Relaxed surfaces of TaCrN (P4/nmm)

Miller indices refer to the conventional cell with roughly a = 3.0 Å, c = 7.4 Å. A slab's termination, or an adsorbate's site, needn't be the most stable one. Unless it was free, the lattice is the bulk crystal's, which may come from another functional.

A (001) slab (4 Cr, 4 N and 4 Ta atoms), relaxed in RPBE:
12
Lattice="3.0289 0 0 0 3.0289 0 0 0 27.791" pbc="T T F"
N 2.272 2.272 7.432
Ta 0.757 0.757 7.831
Cr 2.272 2.272 9.548
Cr 0.757 0.757 10.81
Ta 2.272 2.272 12.558
N 0.757 0.757 12.896
N 2.272 2.272 14.895
Ta 0.757 0.757 15.233
Cr 2.272 2.272 16.981
Cr 0.757 0.757 18.243
Ta 2.272 2.272 19.96
N 0.757 0.757 20.359

A (001) slab with H added as an adsorbate (16 Cr, 1 H, 16 N and 16 Ta atoms), relaxed in RPBE with the first 24 atoms held:
49
Lattice="6.0577 0 0 0 6.0577 0 0 0 27.791" pbc="T T F"
N 2.272 2.272 6.182
N 5.3 2.272 6.182
N 2.272 5.3 6.182
N 5.3 5.3 6.182
Ta 0.757 0.757 6.581
Ta 3.786 0.757 6.581
Ta 0.757 3.786 6.581
Ta 3.786 3.786 6.581
Cr 2.272 2.272 8.298
Cr 5.3 2.272 8.298
Cr 2.272 5.3 8.298
Cr 5.3 5.3 8.298
Cr 0.757 0.757 9.56
Cr 3.786 0.757 9.56
Cr 0.757 3.786 9.56
Cr 3.786 3.786 9.56
Ta 2.272 2.272 11.308
Ta 5.3 2.272 11.308
Ta 2.272 5.3 11.308
Ta 5.3 5.3 11.308
N 0.757 0.757 11.646
N 3.786 0.757 11.646
N 0.757 3.786 11.646
N 3.786 3.786 11.646
N 2.272 2.272 13.647
N 5.3 2.272 13.647
N 2.272 5.3 13.647
N 5.3 5.3 13.648
Ta 0.756 0.756 13.995
Ta 3.788 0.756 13.995
Ta 0.756 3.788 13.995
Ta 3.788 3.788 13.995
Cr 2.272 2.272 15.74
Cr 5.3 2.272 15.741
Cr 2.272 5.3 15.741
Cr 5.3 5.3 15.744
Cr 0.767 0.767 17
Cr 3.776 0.767 17
Cr 0.767 3.776 17
Cr 3.776 3.776 17
Ta 5.3 2.272 18.728
Ta 2.272 5.3 18.728
Ta 5.3 5.3 18.726
Ta 2.272 2.272 18.928
N 0.74 0.74 19.08
N 3.803 0.74 19.08
N 0.74 3.803 19.08
N 3.803 3.803 19.08
H 2.272 2.272 20.746

A (001) slab with S added as an adsorbate (16 Cr, 16 N, 1 S and 16 Ta atoms), relaxed in RPBE with the first 24 atoms held:
49
Lattice="6.0577 0 0 0 6.0577 0 0 0 27.791" pbc="T T F"
N 2.272 2.272 6.182
N 5.3 2.272 6.182
N 2.272 5.3 6.182
N 5.3 5.3 6.182
Ta 0.757 0.757 6.581
Ta 3.786 0.757 6.581
Ta 0.757 3.786 6.581
Ta 3.786 3.786 6.581
Cr 2.272 2.272 8.298
Cr 5.3 2.272 8.298
Cr 2.272 5.3 8.298
Cr 5.3 5.3 8.298
Cr 0.757 0.757 9.56
Cr 3.786 0.757 9.56
Cr 0.757 3.786 9.56
Cr 3.786 3.786 9.56
Ta 2.272 2.272 11.308
Ta 5.3 2.272 11.308
Ta 2.272 5.3 11.308
Ta 5.3 5.3 11.308
N 0.757 0.757 11.646
N 3.786 0.757 11.646
N 0.757 3.786 11.646
N 3.786 3.786 11.646
N 2.272 2.272 13.643
N 5.3 2.272 13.642
N 5.3 5.3 13.643
N 2.272 5.3 13.652
Ta 0.756 0.759 13.993
Ta 3.788 0.759 13.993
Ta 0.756 3.785 13.993
Ta 3.788 3.785 13.993
Cr 2.272 2.272 15.739
Cr 5.3 2.272 15.743
Cr 5.3 5.3 15.739
Cr 2.272 5.3 15.751
Cr 0.758 0.756 16.989
Cr 3.785 0.756 16.989
Cr 0.758 3.787 16.989
Cr 3.785 3.787 16.989
Ta 2.272 2.272 18.72
Ta 5.3 2.272 18.725
Ta 5.3 5.3 18.72
N 0.744 0.771 19.046
N 3.8 0.771 19.046
N 0.744 3.773 19.046
N 3.8 3.773 19.046
Ta 2.272 5.3 19.35
S 2.272 5.3 21.571

A (001) slab (16 Cr, 16 N and 16 Ta atoms), relaxed in RPBE with the first 24 atoms held:
48
Lattice="6.0577 0 0 0 6.0577 0 0 0 27.791" pbc="T T F"
N 2.272 2.272 6.182
N 5.3 2.272 6.182
N 2.272 5.3 6.182
N 5.3 5.3 6.182
Ta 0.757 0.757 6.581
Ta 3.786 0.757 6.581
Ta 0.757 3.786 6.581
Ta 3.786 3.786 6.581
Cr 2.272 2.272 8.298
Cr 5.3 2.272 8.298
Cr 2.272 5.3 8.298
Cr 5.3 5.3 8.298
Cr 0.757 0.757 9.56
Cr 3.786 0.757 9.56
Cr 0.757 3.786 9.56
Cr 3.786 3.786 9.56
Ta 2.272 2.272 11.308
Ta 5.3 2.272 11.308
Ta 2.272 5.3 11.308
Ta 5.3 5.3 11.308
N 0.757 0.757 11.646
N 3.786 0.757 11.646
N 0.757 3.786 11.646
N 3.786 3.786 11.646
N 2.272 2.272 13.645
N 5.3 2.272 13.644
N 2.272 5.3 13.646
N 5.3 5.3 13.645
Ta 0.757 0.757 13.982
Ta 3.786 0.757 13.982
Ta 0.757 3.786 13.982
Ta 3.786 3.786 13.982
Cr 2.272 2.272 15.732
Cr 5.3 2.272 15.731
Cr 2.272 5.3 15.732
Cr 5.3 5.3 15.732
Cr 0.757 0.758 16.99
Cr 3.786 0.758 16.99
Cr 0.757 3.786 16.99
Cr 3.786 3.786 16.99
Ta 2.272 2.272 18.71
Ta 5.3 2.272 18.711
Ta 2.272 5.3 18.709
Ta 5.3 5.3 18.71
N 0.757 0.757 19.103
N 3.786 0.757 19.103
N 0.757 3.786 19.103
N 3.786 3.786 19.103
